Relaxed crystal structures

FeHf(BO3)2 (P-1), relaxed in r2SCAN+U:
{"group": "P-1", "cell": {"a": 4.757, "b": 4.789, "c": 5.77, "alpha": 90.7, "beta": 113.79, "gamma": 119.74}, "sites": [["Fe", "1a", 0, 0, 0], ["Hf", "1g", 0, 0.5, 0.5], ["B", "2i", 0.4974, 0.249, 0.7485], ["O", "2i", 0.212, 0.7429, 0.2563], ["O", "2i", 0.2118, 0.9566, 0.7465], ["O", "2i", 0.4828, 0.5287, 0.7439]]}

FeAlV2O8 (C2/m), relaxed in r2SCAN+U:
{"group": "C2/m", "cell": {"a": 8.163, "b": 5.548, "c": 6.009, "beta": 90.17}, "sites": [["Fe", "2a", 0, 0, 0], ["Al", "2c", 0, 0, 0.5], ["V", "4i", 0.3576, 0, 0.257], ["O", "4i", 0.2432, 0, 0.0289], ["O", "4i", 0.229, 0, 0.4684], ["O", "8j", 0.4788, 0.2677, 0.263]]}

Fe2VO4(AsO4) (Pmmn), relaxed in r2SCAN+U:
{"group": "Pmmn", "origin": 2, "cell": {"a": 5.527, "b": 6.287, "c": 8.155}, "sites": [["Fe", "4e", 0.25, 0.0043, 0.7563], ["As", "2a", 0.25, 0.25, 0.1028], ["V", "2b", 0.25, 0.75, 0.3959], ["O", "4e", 0.25, 0.0266, 0.9925], ["O", "4e", 0.25, 0.9626, 0.5162], ["O", "4f", 0.5031, 0.25, 0.2261], ["O", "4f", 0.5142, 0.75, 0.2722]]}

Fe2VO4(AsO4) (Amm2), relaxed in r2SCAN+U:
{"group": "Amm2", "cell": {"a": 6.281, "b": 5.533, "c": 8.16}, "sites": [["Fe", "4c", 0.2528, 0, 0], ["As", "2a", 0, 0, 0.3492], ["V", "2b", 0.5, 0, 0.6422], ["O", "4c", 0.2211, 0, 0.2363], ["O", "4c", 0.2854, 0, 0.7609], ["O", "4d", 0, 0.2514, 0.4738], ["O", "4e", 0.5, 0.2646, 0.5203]]}

FeGaV2O8 (C2/m), relaxed in r2SCAN+U:
{"group": "C2/m", "cell": {"a": 8.225, "b": 5.594, "c": 6.105, "beta": 90.05}, "sites": [["Fe", "2a", 0, 0, 0], ["Ga", "2c", 0, 0, 0.5], ["V", "4i", 0.3576, 0, 0.2535], ["O", "4i", 0.2403, 0, 0.033], ["O", "4i", 0.2358, 0, 0.4692], ["O", "8j", 0.4783, 0.2648, 0.2547]]}

FeInV2O8 (C2/m), relaxed in r2SCAN+U:
{"group": "C2/m", "cell": {"a": 8.389, "b": 5.672, "c": 6.425, "beta": 89.99}, "sites": [["Fe", "2a", 0, 0, 0], ["In", "2c", 0, 0, 0.5], ["V", "4i", 0.3586, 0, 0.2412], ["O", "4i", 0.2337, 0, 0.0411], ["O", "4i", 0.253, 0, 0.46], ["O", "8j", 0.4758, 0.2605, 0.2355]]}

FeInV2O8 (C2/m), relaxed in r2SCAN+U:
{"group": "C2/m", "cell": {"a": 9.971, "b": 9.377, "c": 6.944, "beta": 105.68}, "sites": [["In", "4h", 0, 0.184, 0.5], ["Fe", "4i", 0.7869, 0, 0.1243], ["V", "4g", 0, 0.2549, 0], ["V", "4i", 0.7283, 0, 0.5998], ["O", "8j", 0.0508, 0.1522, 0.8179], ["O", "4i", 0.8558, 0, 0.4533], ["O", "8j", 0.1406, 0.3508, 0.5277], ["O", "4i", 0.7921, 0, 0.8527], ["O", "8j", 0.1396, 0.355, 0.1087]]}

FeInV2O8 (Pnnm), relaxed in r2SCAN+U:
{"group": "Pnnm", "cell": {"a": 8.426, "b": 6.411, "c": 5.673}, "sites": [["Fe", "2a", 0, 0, 0], ["In", "2c", 0, 0.5, 0], ["V", "4g", 0.3573, 0.2599, 0], ["O", "4g", 0.2352, 0.0549, 0], ["O", "4g", 0.2494, 0.4749, 0], ["O", "8h", 0.4743, 0.2631, 0.2603]]}
